Relaxed point defects in Zn3In2S6 (P3m1)

Each is one defect in a periodic cell, named by the atoms that it adds and removes. Nearby atoms may have rearranged, and its site needn't be the most stable one. Unless it was free, the lattice is the bulk crystal's, which may come from another functional.

Zr in place of one In atom (In13S42Zn21Zr, charge -1), relaxed in HSE06:
77
Lattice="7.7177 6.6837 0 -1.9294 10.0256 0 0 0 18.1567" pbc="T T T"
Zn 0.108 6.54 0.012
Zn 3.913 13.473 0.013
Zn 3.806 6.686 0.099
Zn 7.657 6.759 0.068
Zn 5.814 9.861 0.056
S 0.062 8.843 0.621
S 1.924 12.265 0.559
S 5.785 12.21 0.705
S 0.016 2.205 0.84
S 1.945 5.491 0.84
S 5.789 5.593 0.821
S 3.891 8.894 0.84
In 1.904 12.679 2.939
In 0.584 8.522 2.992
In 5.589 12.004 3.184
S 2.857 7.198 3.385
In 5.725 6.279 3.585
S -1.304 10.137 3.753
S 1.674 3.23 3.922
S 6.04 9.735 3.861
S 3.853 13.545 4.003
S 1.934 10.393 4.052
S -0.431 6.708 4.319
In 3.952 9 4.648
In 1.68 5.513 4.693
Zr -0.137 11.15 5.517
S 5.759 5.585 6.894
S 5.731 12.244 6.92
S 0.022 2.189 6.993
S -0.007 9.025 6.995
S 1.824 12.245 6.957
S 3.83 8.906 7.121
S 1.89 5.599 7.152
Zn 3.886 13.421 7.633
Zn -0.177 6.679 7.74
Zn 3.952 6.627 7.796
Zn 7.581 6.62 7.81
Zn 5.762 10.138 7.754
Zn 1.914 3.334 7.861
Zn 1.9 10.083 7.859
S 3.812 13.372 10.016
S -0.041 6.718 10.064
S 3.832 6.689 10.109
S 7.681 6.676 10.116
S 5.782 10.025 10.077
S 1.895 3.355 10.151
S 1.923 10.039 10.153
Zn -0.032 2.215 10.836
Zn 5.751 5.537 10.825
Zn 1.884 5.606 10.826
Zn -0.023 8.923 10.835
Zn 3.868 8.91 10.846
Zn 1.929 12.281 10.842
Zn 5.739 12.273 10.773
S -0.038 2.205 13.137
S 1.902 5.578 13.129
S 5.763 5.569 13.137
S -0.013 8.908 13.143
S 3.85 8.896 13.146
S 1.916 12.259 13.144
S 5.764 12.256 13.099
In -0.026 4.444 14.483
In 3.842 4.463 14.515
In 1.921 7.782 14.524
In -0.029 11.137 14.508
In 3.859 11.13 14.491
In 5.766 14.475 14.491
In 5.771 7.788 14.557
S 1.912 3.337 15.82
S -0.024 6.658 15.842
S 1.924 10.028 15.833
S 3.86 13.362 15.846
S 3.844 6.669 15.879
S 5.78 10.031 15.855
S 5.791 16.678 15.872
Zn 1.759 3.376 18.15
Zn 2.081 9.931 18.148
